Relaxed structures from a DFT study of a regular In-O bond near the interface of amorphous Al2O3 on amorphous In3GaZn2O8

They can include metastable forms and reference structures, such as a clean host or a free molecule. Learned potentials proposed many of the starting structures, and made any amorphous part.

A reaction's end (Al52FGa10HIn30O158Zn20), relaxed in r2SCAN:
272
Lattice="11 0 0 0 11 0 0 0 26.1985" pbc="T T T"
O 7.541 9.482 0.242
O 0.339 10.079 0.207
In 8.236 3.528 0.391
In 2.543 3.744 0.642
O 5.54 7.161 0.62
Zn 6.954 0.249 0.822
Zn 3.602 0.339 0.777
O 9.214 5.196 0.999
Ga 5.721 5.268 1.049
In 3.466 7.454 1.105
In 9.403 9.133 1.072
O 5.965 3.195 1.153
O 1.32 7.742 1.163
O 3.843 5.219 1.413
In 0.077 6.046 1.413
Zn 0.039 2.41 1.627
O 9.171 2.236 1.688
O 3.271 9.674 1.731
O 3.284 2.038 1.906
Zn 1.336 9.729 1.962
O 1.036 3.961 2.267
O 5.844 0.111 2.421
O 9.445 7.504 2.383
O 0.854 0.783 2.564
O 8.843 10.541 2.553
Zn 8.441 5.755 2.702
In 5.315 2.12 2.793
O 6.512 5.634 2.753
O 3.941 7.261 3.167
Zn 4.114 5.187 3.416
Ga 10.307 0.087 3.524
Ga 2.326 1.546 3.462
Zn 8.857 2.737 3.506
O 0.559 6.51 3.601
O 0.234 9.44 3.623
In 4.277 9.466 3.559
O 7.153 1.98 3.92
O 9.438 4.512 3.976
Ga 10.183 7.74 4.097
In 7.252 10.707 4.132
O 4.696 3.525 4.204
O 6.135 8.932 4.224
O 3.559 0.392 4.251
In 0.645 4.43 4.303
Zn 2.301 7.124 4.272
O 10.049 1.534 4.581
In 6.383 6.889 4.57
O 2.643 5.29 4.813
O 1.766 2.569 4.887
O 8.516 7.137 4.959
O 2.92 8.74 5.182
Zn 1.151 9.49 5.389
O 8.869 10.184 5.504
In 6.315 2.885 5.617
O 6.841 5.002 5.673
O 10.819 8.1 5.877
Zn 4.305 0.516 6.024
O 6.338 0.509 5.958
In 8.954 4.993 6.006
In 3.137 3.881 6.173
O 0.109 4.838 6.29
O 5.105 6.896 6.256
In 9.167 1.059 6.439
Zn 1.174 1.573 6.524
O 4.521 2.381 6.611
O 8.139 2.957 6.723
In 8.853 8.427 6.796
O 1.11 10.646 6.881
Zn 0.39 6.572 7.042
In 3.859 8.275 7.074
Zn 5.863 5.472 7.325
O 10.61 1.98 7.522
O 9.366 6.447 7.554
O 4.275 10.313 7.58
O 2.125 2.827 7.721
O 1.768 7.798 7.81
O 7.089 8.745 7.838
O 4.15 4.71 8.048
In 6.41 10.774 7.971
Ga 0.868 9.458 8.248
O 8.353 0.528 8.319
In 3.998 2.526 8.691
In 7.805 2.744 8.834
O 5.95 1.712 8.926
O 6.851 4.79 8.89
O 10.127 9.145 8.874
In 0.393 3.035 9.078
Zn 8.685 5.557 9.079
O 4.322 8.013 9.183
O 9.462 3.851 9.683
Zn 2.273 7.543 9.767
In 6.489 8.13 9.761
O 1.803 9.668 9.842
In 3.933 10.12 9.844
O 3.233 1.077 9.972
In 4.627 5.226 10.018
O 6.05 10.153 10.139
In 9.319 10.972 10.066
O 8.359 7.201 10.18
O 10.829 1.348 10.386
O 1.841 3.806 10.353
O 0.544 6.849 10.381
Ga 10.071 7.909 10.485
Zn 1.493 0.464 10.67
O 4.601 3.267 10.717
O 7.99 1.581 10.815
Zn 5.989 1.706 10.929
O 3.139 6.372 11.08
O 5.927 6.46 11.053
Ga 2.959 2.833 11.573
Zn 7.747 5.865 11.563
O 9.855 9.483 11.553
In 9.329 2.775 11.82
In 1.308 5.367 11.798
O 3.761 9.55 11.993
F 9.719 6.417 12.099
O 2.105 1.353 12.313
In 4.489 7.485 12.285
O 10.93 3.835 12.43
O 7.894 4.279 12.514
O 5.386 1.224 12.677
O 6.259 8.529 12.684
Zn 5.59 10.336 12.717
O 2.864 4.171 12.837
H 9.056 7.164 13.123
O 10.04 1.276 13.318
Ga 10.056 9.289 13.384
Ga 0.858 1.476 13.622
In 2.539 9.5 13.674
O 8.826 7.895 13.757
O 0.672 8.461 13.766
O 0.85 5.715 13.964
O 3.452 7.556 14.025
Al 10.956 4.24 14.124
Ga 5.905 2.048 14.213
O 5.683 3.898 14.234
Al 7.546 4.207 14.254
Zn 3.862 4.537 14.331
O 7.705 2.42 14.543
In 7.024 8.495 14.611
O 1.39 10.991 14.584
O 6.341 10.465 14.675
O 0.892 2.9 14.782
O 9.411 4.561 14.92
Al 0.739 7.121 14.94
O 9.516 10.06 14.963
In 9.156 1.125 15.285
O 7.272 5.743 15.304
O 3.082 9.393 15.76
O 5.224 1.574 15.927
O 4.052 5.762 15.906
Al 8.97 5.984 15.941
O 10.232 7.252 15.919
Al 3.634 7.636 15.874
O 5.599 7.682 15.984
O 1.923 6.879 16.198
Al 6.137 0.072 16.298
O 2.987 3.53 16.312
Al 1.829 10.534 16.291
Al 5.774 5.85 16.387
Al 9.775 8.962 16.361
Al 1.223 2.663 16.537
O 8.071 8.478 16.624
Al 2.373 5.201 16.706
O 7.801 0.415 16.828
O 10.386 2.084 16.751
O 2.041 1.153 16.913
Al 4.528 2.874 16.958
O 0.317 9.714 16.974
O 0.628 4.335 17.074
O 5.742 4.181 17.213
O 5.498 9.854 17.409
Al 9.773 3.587 17.465
O 8.868 5.151 17.497
Al 6.543 8.287 17.512
O 8.033 2.891 17.884
O 3.839 7.761 17.883
O 6.622 6.412 17.971
Al 7.255 4.465 18.127
O 2.596 10.28 18.256
Al 7.893 1.233 18.381
Al 4.085 9.416 18.357
O 4.201 2.051 18.467
O 2.539 5.324 18.463
Al 2.535 1.154 18.736
Al 0.843 9.64 18.706
O 1.419 2.598 18.837
Al 2.7 6.98 18.975
Al 1.097 4.399 19.102
O 6.447 0.618 19.199
O 10.184 3.517 19.237
O 1.321 8.018 19.198
O 6.811 8.563 19.266
O 10.142 9.114 19.289
O 9.314 0.902 19.392
O 0.018 5.778 19.466
O 0.775 0.231 19.587
Al 10.873 1.87 19.565
Al 7.197 6.83 19.706
O 7.489 4.776 19.883
Al 10.649 7.463 19.93
Al 5.056 1.575 19.985
Al 9.419 5.067 20.001
O 8.907 6.837 20.059
O 4.517 9.39 20.156
Al 6.358 10.022 20.309
Al 9.462 10.371 20.284
O 3.336 0.919 20.425
O 3.415 6.807 20.572
O 1.816 4.345 20.92
O 5.91 6.424 20.882
O 5.896 2.869 20.973
O 7.952 10.234 21.089
O 0.412 1.929 21.305
Al 6.11 4.67 21.33
Al 4.806 7.799 21.314
O 5.546 0.398 21.414
Al 0.929 0.216 21.491
Al 3.771 10.511 21.5
O 0.129 7.45 21.647
O 2.054 9.851 21.562
O 9.816 4.66 21.672
Al 2.922 5.526 21.666
O 10.389 10.423 21.762
O 6.145 8.815 21.99
Al 1.353 3.122 22.105
O 4.341 4.597 22.216
Al 6.478 1.712 22.307
Al 1.679 8.181 22.406
Al 0.095 5.78 22.561
O 3.601 8.304 22.596
O 8.143 2.293 22.695
Al 7.535 9.59 22.676
O 7.159 4.867 22.837
O 1.872 6.333 22.831
O 2.744 2.426 23.009
Al 8.782 4.079 22.985
O 3.956 10.928 23.314
O 0.633 4.072 23.355
O 0.993 0.438 23.453
Al 4.117 3.418 23.521
O 8.951 8.906 23.492
Al 10.421 10.006 23.455
O 7.017 0.096 23.594
O 5.562 2.405 23.694
O 9.816 5.901 23.814
Al 2.63 0.879 23.897
O 0.721 8.824 23.875
O 4.968 6.443 24.078
Al 6.514 5.769 24.242
Al 4.108 7.913 24.221
Al 8.491 1.477 24.265
Al 9.212 7.387 24.443
Al 5.388 10.804 24.364
O 9.803 0.326 24.586
O 9.312 3.364 24.605
O 5.35 9.1 24.829
O 7.515 7.117 24.855
Al 0.033 3.876 24.977
O 3.976 3.395 25.301
Al 0.508 0.624 25.369
O 2.783 8.049 25.354
O 2.326 0.638 25.573
Al 5.652 2.589 25.6
O 6.553 4.605 25.575
Al 0.993 8.418 25.634
O 7.427 1.789 25.661
O 5.16 0.77 25.836
O 10.236 7.783 25.814
Al 6.513 8.217 25.84
O 0.437 2.351 25.863
O 0.991 4.974 25.978

A reaction's end (Al52FGa10HIn30O158Zn20), relaxed in r2SCAN:
272
Lattice="11 0 0 0 11 0 0 0 26.1985" pbc="T T T"
O 0.348 10.057 0.221
O 7.56 9.46 0.256
In 8.238 3.51 0.425
O 5.55 7.152 0.618
In 2.559 3.739 0.652
Zn 6.965 0.235 0.799
Zn 3.602 0.334 0.767
O 9.246 5.169 1.012
Ga 5.739 5.261 1.052
In 3.478 7.443 1.111
In 9.415 9.089 1.101
O 5.978 3.176 1.161
O 1.329 7.72 1.168
O 3.862 5.21 1.416
In 0.115 6.006 1.457
O 9.193 2.228 1.716
Zn 0.063 2.411 1.666
O 3.28 9.671 1.729
O 3.296 2.037 1.891
Zn 1.344 9.696 1.985
O 1.048 3.979 2.303
O 5.884 0.092 2.413
O 9.492 7.469 2.421
O 0.883 0.763 2.595
O 8.888 10.512 2.578
O 6.556 5.624 2.743
Zn 8.487 5.725 2.723
In 5.326 2.093 2.807
O 3.994 7.248 3.163
Zn 4.133 5.18 3.416
Ga 2.36 1.55 3.461
Zn 8.898 2.731 3.538
In 4.333 9.493 3.527
Ga 10.345 0.055 3.564
O 0.616 6.513 3.637
O 0.261 9.405 3.665
O 7.177 1.973 3.922
O 9.473 4.507 4.029
In 7.298 10.702 4.133
O 3.682 0.468 4.221
O 4.721 3.524 4.206
Ga 10.223 7.709 4.156
O 6.172 8.941 4.235
Zn 2.368 7.136 4.302
In 0.67 4.467 4.381
In 6.423 6.888 4.542
O 10.06 1.506 4.609
O 2.688 5.303 4.842
O 1.796 2.595 4.866
O 8.541 7.132 4.987
O 3.009 8.786 5.133
Zn 1.193 9.39 5.43
O 8.898 10.155 5.528
In 6.356 2.894 5.617
O 6.86 4.995 5.668
Zn 4.376 0.539 6.023
O 6.436 0.519 5.999
O 10.848 8.032 5.961
In 8.971 5.02 6.063
In 3.199 3.879 6.172
O 5.201 6.937 6.259
Zn 1.195 1.566 6.447
O 0.11 4.874 6.391
In 9.123 1.04 6.451
O 4.579 2.393 6.636
O 8.165 2.971 6.759
In 8.882 8.42 6.834
O 1.267 10.667 6.82
In 3.984 8.344 7.036
Zn 5.883 5.476 7.309
Zn 0.335 6.55 7.391
O 10.644 1.863 7.495
O 9.231 6.439 7.644
O 4.349 10.353 7.586
O 2.143 2.818 7.673
O 1.945 7.933 7.693
O 7.2 8.785 8.016
In 6.448 10.788 8.03
O 4.185 4.724 8.085
Ga 0.985 9.529 8.207
O 8.377 0.564 8.387
In 3.987 2.552 8.717
O 10.221 9.204 8.79
O 5.956 1.735 8.945
In 7.805 2.752 8.858
O 6.837 4.8 8.926
In 0.385 2.998 8.982
O 4.457 8.068 9.202
Zn 8.632 5.594 9.263
O 0.52 6.648 9.61
Zn 2.425 7.481 9.551
O 9.488 3.849 9.673
In 6.616 8.195 9.949
O 1.818 9.65 9.866
In 3.96 10.099 9.86
O 3.277 1.049 9.963
In 4.896 5.196 10.033
In 9.365 0.006 10.122
O 6.074 10.237 10.231
O 1.884 3.658 10.268
Ga 10.285 7.929 10.276
O 10.871 1.381 10.4
O 8.55 7.199 10.422
Zn 1.536 0.491 10.664
O 4.633 3.268 10.758
Zn 6.006 1.593 10.928
O 8.017 1.633 10.872
O 3.167 6.373 10.947
O 6.024 6.498 11.167
In 1.353 5.327 11.389
O 9.972 9.443 11.495
Ga 3.015 2.86 11.614
In 9.328 2.951 11.773
F 10.943 6.973 11.991
O 3.712 9.53 12.023
Zn 7.942 6.38 12.149
O 2.142 1.395 12.318
In 4.471 7.482 12.261
O 10.894 4.139 12.369
O 7.998 4.507 12.561
O 5.294 1.238 12.673
O 6.247 8.579 12.651
O 2.786 4.296 12.783
Zn 5.51 10.352 12.758
O 10.085 1.571 13.35
Ga 9.94 8.91 13.283
H 0.203 6.288 13.361
Ga 0.908 1.492 13.632
O 8.693 7.545 13.57
In 2.463 9.434 13.672
O 3.424 7.483 14.006
O 0.605 8.475 14.012
Al 10.921 4.194 14.114
O 0.605 5.843 14.148
Ga 5.851 2.051 14.195
O 5.648 3.906 14.172
Al 7.516 4.198 14.234
Zn 3.865 4.638 14.243
O 7.657 2.406 14.466
O 1.399 0.008 14.575
In 7.102 8.528 14.569
O 1.011 2.978 14.73
O 6.297 10.461 14.661
O 9.378 9.954 14.779
O 9.416 4.471 14.995
In 9.122 1.099 15.19
Al 0.681 7.224 15.24
O 7.26 5.678 15.332
O 3.023 9.338 15.742
O 5.23 1.572 15.925
O 4.054 5.738 15.903
Al 8.943 5.934 15.941
Al 3.662 7.614 15.863
O 5.598 7.669 15.937
O 10.113 7.291 16.034
Al 6.132 0.061 16.286
O 3.005 3.501 16.341
O 1.955 6.836 16.3
Al 9.676 9.043 16.323
Al 1.815 10.533 16.281
Al 5.776 5.838 16.39
Al 1.241 2.664 16.501
O 10.398 2.083 16.644
O 7.992 8.579 16.613
O 7.82 0.401 16.782
Al 2.424 5.15 16.755
O 2.031 1.148 16.906
O 0.256 9.738 16.93
Al 4.538 2.854 16.97
O 0.654 4.323 17.069
O 5.737 4.168 17.223
Al 9.774 3.562 17.413
O 5.455 9.859 17.391
O 8.871 5.132 17.516
Al 6.488 8.287 17.492
O 8.037 2.864 17.84
O 3.867 7.746 17.889
O 6.62 6.415 17.95
Al 7.26 4.433 18.12
O 2.567 10.257 18.219
Al 7.902 1.21 18.352
Al 4.065 9.41 18.365
O 4.203 2.021 18.468
O 2.565 5.293 18.503
Al 2.528 1.142 18.733
Al 0.81 9.631 18.678
O 1.421 2.583 18.852
Al 2.699 6.969 18.967
Al 1.095 4.379 19.108
O 1.307 8.005 19.146
O 6.457 0.603 19.175
O 10.18 3.493 19.2
O 6.789 8.557 19.247
O 10.131 9.105 19.281
O 9.319 0.885 19.368
O 0.018 5.761 19.447
O 0.772 0.214 19.578
Al 10.873 1.86 19.569
Al 7.188 6.826 19.684
O 7.483 4.754 19.869
Al 10.644 7.447 19.909
Al 5.063 1.556 19.984
Al 9.414 5.05 19.968
O 8.9 6.823 20.035
O 4.504 9.381 20.153
Al 6.356 10.008 20.301
Al 9.46 10.362 20.28
O 3.33 0.897 20.419
O 3.393 6.811 20.578
O 1.796 4.338 20.933
O 5.901 6.408 20.861
O 5.901 2.851 20.974
O 7.949 10.224 21.079
O 0.409 1.911 21.305
Al 6.112 4.656 21.323
Al 4.802 7.785 21.311
O 5.548 0.384 21.398
Al 0.931 0.198 21.486
Al 3.769 10.496 21.499
O 9.821 4.646 21.643
O 0.138 7.435 21.623
O 2.053 9.831 21.556
Al 2.915 5.516 21.667
O 10.387 10.411 21.757
O 6.147 8.8 21.974
Al 1.34 3.109 22.114
O 4.337 4.586 22.209
Al 6.492 1.693 22.315
Al 1.679 8.166 22.405
Al 0.091 5.765 22.54
O 3.604 8.292 22.601
O 8.154 2.298 22.7
Al 7.531 9.584 22.669
O 7.159 4.865 22.831
O 1.864 6.318 22.836
O 2.738 2.421 23.013
Al 8.798 4.106 22.989
O 3.956 10.921 23.308
O 0.994 0.42 23.445
O 0.611 4.055 23.362
Al 4.12 3.408 23.52
O 8.949 8.903 23.489
Al 10.423 10.002 23.455
O 7.002 0.088 23.573
O 5.566 2.397 23.692
O 9.785 5.89 23.776
Al 2.626 0.868 23.891
O 0.717 8.807 23.873
O 4.968 6.428 24.079
Al 6.516 5.756 24.243
Al 4.112 7.9 24.226
Al 8.534 1.519 24.275
Al 9.212 7.38 24.436
Al 5.388 10.796 24.358
O 9.812 0.324 24.59
O 9.317 3.356 24.615
O 5.358 9.091 24.827
O 7.517 7.107 24.853
Al 0.043 3.848 24.996
O 3.985 3.388 25.302
Al 0.51 0.603 25.389
O 2.787 8.038 25.358
O 2.327 0.624 25.567
Al 5.662 2.583 25.6
O 6.564 4.592 25.579
Al 0.993 8.399 25.638
O 7.441 1.779 25.662
O 5.168 0.76 25.833
O 10.237 7.765 25.809
Al 6.523 8.209 25.84
O 0.434 2.327 25.889
O 1.005 4.952 25.985

A reaction's end (Al52FGa10HIn30O158Zn20), relaxed in r2SCAN:
272
Lattice="11 0 0 0 11 0 0 0 26.1985" pbc="T T T"
O 0.336 10.067 0.219
O 7.534 9.46 0.257
In 8.23 3.509 0.41
In 2.539 3.747 0.643
O 5.537 7.153 0.624
Zn 6.923 0.233 0.791
Zn 3.57 0.348 0.766
O 9.231 5.174 0.998
Ga 5.723 5.259 1.05
In 3.466 7.45 1.109
In 9.395 9.102 1.098
O 5.953 3.176 1.157
O 1.319 7.727 1.164
O 3.844 5.214 1.416
In 0.101 6.014 1.446
O 9.179 2.235 1.716
Zn 0.048 2.427 1.654
O 3.263 9.678 1.728
O 3.271 2.049 1.895
Zn 1.326 9.701 1.984
O 1.03 3.997 2.301
O 5.86 0.102 2.417
O 9.496 7.474 2.411
O 0.866 0.782 2.596
O 8.878 10.515 2.588
O 6.543 5.622 2.738
Zn 8.473 5.739 2.706
In 5.307 2.103 2.809
O 3.988 7.253 3.168
Zn 4.11 5.178 3.414
Ga 2.337 1.57 3.473
Zn 8.88 2.741 3.536
In 4.323 9.51 3.525
Ga 10.337 0.072 3.563
O 0.616 6.533 3.645
O 0.253 9.42 3.676
O 7.162 1.978 3.928
O 9.457 4.52 4.014
In 7.282 10.718 4.138
O 3.65 0.476 4.23
O 4.697 3.524 4.213
Ga 10.218 7.722 4.153
O 6.165 8.949 4.221
Zn 2.369 7.154 4.317
In 0.656 4.488 4.382
In 6.399 6.895 4.527
O 10.054 1.523 4.615
O 1.78 2.617 4.886
O 2.681 5.319 4.857
O 8.524 7.155 4.962
O 3.021 8.802 5.147
Zn 1.2 9.401 5.434
O 8.87 10.189 5.547
In 6.337 2.883 5.629
O 6.825 4.99 5.655
Zn 4.337 0.538 6.034
O 6.378 0.513 5.992
In 8.935 5.027 6.04
O 10.828 8.057 5.977
In 3.194 3.899 6.187
O 5.25 6.982 6.296
O 0.069 4.902 6.378
In 9.159 1.065 6.471
Zn 1.19 1.605 6.486
O 4.552 2.395 6.647
O 8.157 2.979 6.759
In 8.831 8.438 6.807
O 1.253 10.697 6.814
In 4.002 8.361 7.068
Zn 5.906 5.493 7.323
Zn 0.26 6.575 7.38
O 10.649 1.908 7.554
O 9.116 6.455 7.609
O 4.327 10.384 7.643
O 2.148 2.854 7.718
O 1.999 7.98 7.699
O 7.191 8.83 8.048
In 6.444 10.823 8.034
O 4.202 4.743 8.1
Ga 0.999 9.537 8.196
O 8.373 0.604 8.388
In 4.006 2.566 8.73
O 10.206 9.309 8.78
O 5.974 1.748 8.931
In 7.835 2.781 8.871
O 6.861 4.808 8.941
In 0.413 3.038 9.05
Zn 8.669 5.611 9.272
O 4.445 8.055 9.258
O 0.42 6.753 9.406
Zn 2.36 7.344 9.546
O 9.516 3.878 9.732
O 1.81 9.693 9.859
In 3.94 10.101 9.869
In 6.6 8.21 9.966
In 9.381 0.047 10.108
O 3.29 1.105 10.09
In 4.932 5.177 10.055
Ga 10.273 7.978 10.189
O 6.061 10.26 10.28
O 1.913 3.556 10.394
O 8.565 7.222 10.435
O 10.873 1.418 10.453
Zn 1.482 0.436 10.702
O 4.704 3.248 10.747
Zn 6.062 1.639 10.931
O 8.046 1.667 10.884
O 3.166 6.296 10.988
O 6.031 6.502 11.189
O 10.016 9.435 11.492
Ga 3.142 2.555 11.601
In 1.573 5.099 11.74
In 9.373 2.963 11.846
F 0.394 6.917 11.889
O 3.743 9.534 11.994
Zn 7.932 6.357 12.135
In 4.454 7.482 12.267
O 2.137 1.155 12.416
O 10.904 4.171 12.567
O 8.001 4.498 12.574
O 5.261 1.261 12.665
O 6.236 8.573 12.656
Zn 5.578 10.373 12.672
O 2.919 3.934 12.862
H 0.69 7.641 13.006
O 10.022 1.4 13.298
Ga 9.831 8.975 13.271
O 8.673 7.562 13.525
Ga 0.83 1.367 13.654
In 2.581 9.581 13.679
O 0.604 8.256 13.822
O 3.354 7.582 13.992
Ga 5.87 2.049 14.199
O 5.673 3.898 14.204
Al 0.031 4.213 14.309
Al 7.524 4.203 14.252
Zn 3.817 4.419 14.398
O 7.681 2.405 14.471
In 7.07 8.506 14.574
O 6.331 10.479 14.634
O 1.233 10.834 14.609
O 1.169 5.479 14.703
O 0.891 2.773 14.808
O 9.421 9.915 14.814
O 9.435 4.507 15.027
In 9.121 1.085 15.217
Al 0.742 7.076 15.227
O 7.243 5.685 15.341
O 3.127 9.445 15.732
O 3.979 5.786 15.849
O 5.207 1.577 15.919
Al 3.65 7.672 15.868
O 5.583 7.673 15.914
Al 8.916 5.941 15.975
O 10.143 7.253 15.95
Al 6.114 0.065 16.267
O 2.952 3.522 16.279
Al 9.692 8.98 16.346
Al 1.804 10.485 16.315
Al 5.71 5.836 16.368
O 1.951 7.09 16.445
Al 1.187 2.607 16.587
Al 2.243 5.219 16.552
O 8.004 8.496 16.611
O 10.332 2.018 16.742
O 7.8 0.382 16.782
O 2.043 1.109 16.887
Al 4.473 2.863 16.96
O 0.251 9.691 16.953
O 0.541 4.279 17.082
O 5.673 4.179 17.206
Al 9.723 3.553 17.43
O 5.468 9.86 17.38
O 8.829 5.136 17.544
Al 6.467 8.268 17.492
O 7.972 2.867 17.837
O 6.575 6.405 17.944
O 3.93 7.759 17.891
Al 7.199 4.444 18.114
O 2.552 10.224 18.222
Al 7.873 1.207 18.347
O 2.486 5.298 18.351
Al 4.077 9.419 18.363
O 4.163 2.021 18.459
Al 2.5 1.114 18.729
Al 0.797 9.603 18.699
O 1.376 2.562 18.766
Al 2.678 6.955 18.863
Al 1.074 4.383 19.044
O 6.427 0.6 19.176
O 10.127 3.474 19.215
O 1.295 7.988 19.178
O 6.773 8.553 19.245
O 10.109 9.09 19.283
O 9.284 0.866 19.369
O 10.989 5.746 19.447
Al 10.836 1.846 19.541
O 0.758 0.208 19.559
Al 7.162 6.817 19.682
O 7.439 4.753 19.866
Al 10.622 7.431 19.914
Al 5.036 1.559 19.975
Al 9.381 5.037 19.96
O 8.874 6.812 20.026
O 4.488 9.391 20.149
Al 6.334 10.005 20.305
Al 9.429 10.346 20.279
O 3.303 0.895 20.41
O 3.386 6.783 20.493
O 1.808 4.304 20.862
O 5.885 6.413 20.868
O 5.869 2.851 20.967
O 7.923 10.216 21.087
O 0.403 1.911 21.27
Al 6.083 4.658 21.318
Al 4.766 7.778 21.273
O 5.519 0.388 21.398
Al 0.911 0.198 21.478
O 2.034 9.829 21.55
Al 3.748 10.499 21.493
O 9.78 4.652 21.645
Al 2.896 5.509 21.597
O 0.084 7.442 21.634
O 10.368 10.411 21.748
O 6.108 8.801 21.969
Al 1.335 3.111 22.077
O 4.313 4.595 22.191
Al 6.457 1.696 22.307
Al 1.648 8.156 22.386
Al 0.057 5.764 22.533
O 3.573 8.252 22.576
O 8.124 2.28 22.688
Al 7.499 9.571 22.672
O 7.133 4.853 22.829
O 1.839 6.3 22.771
O 2.726 2.424 22.994
Al 8.761 4.072 22.973
O 0.598 4.049 23.33
O 3.928 10.91 23.305
O 0.973 0.428 23.434
Al 10.4 9.993 23.445
Al 4.097 3.424 23.51
O 8.926 8.897 23.485
O 6.979 0.081 23.579
O 5.541 2.404 23.687
O 9.791 5.887 23.8
Al 2.606 0.876 23.88
O 0.702 8.806 23.865
O 4.946 6.41 24.101
Al 6.501 5.75 24.242
Al 4.09 7.885 24.208
Al 8.497 1.493 24.265
Al 9.199 7.377 24.439
Al 5.36 10.786 24.355
O 9.79 0.315 24.581
O 9.295 3.348 24.596
O 7.501 7.103 24.848
O 5.337 9.079 24.814
Al 0.021 3.859 24.967
O 3.963 3.394 25.294
O 2.771 8.035 25.348
Al 0.487 0.612 25.377
O 2.305 0.639 25.557
Al 5.639 2.586 25.595
O 6.552 4.588 25.579
Al 0.979 8.407 25.633
O 7.418 1.777 25.659
O 5.142 0.758 25.827
O 10.22 7.78 25.81
Al 6.503 8.204 25.834
O 0.405 2.337 25.875
O 0.987 4.954 25.97
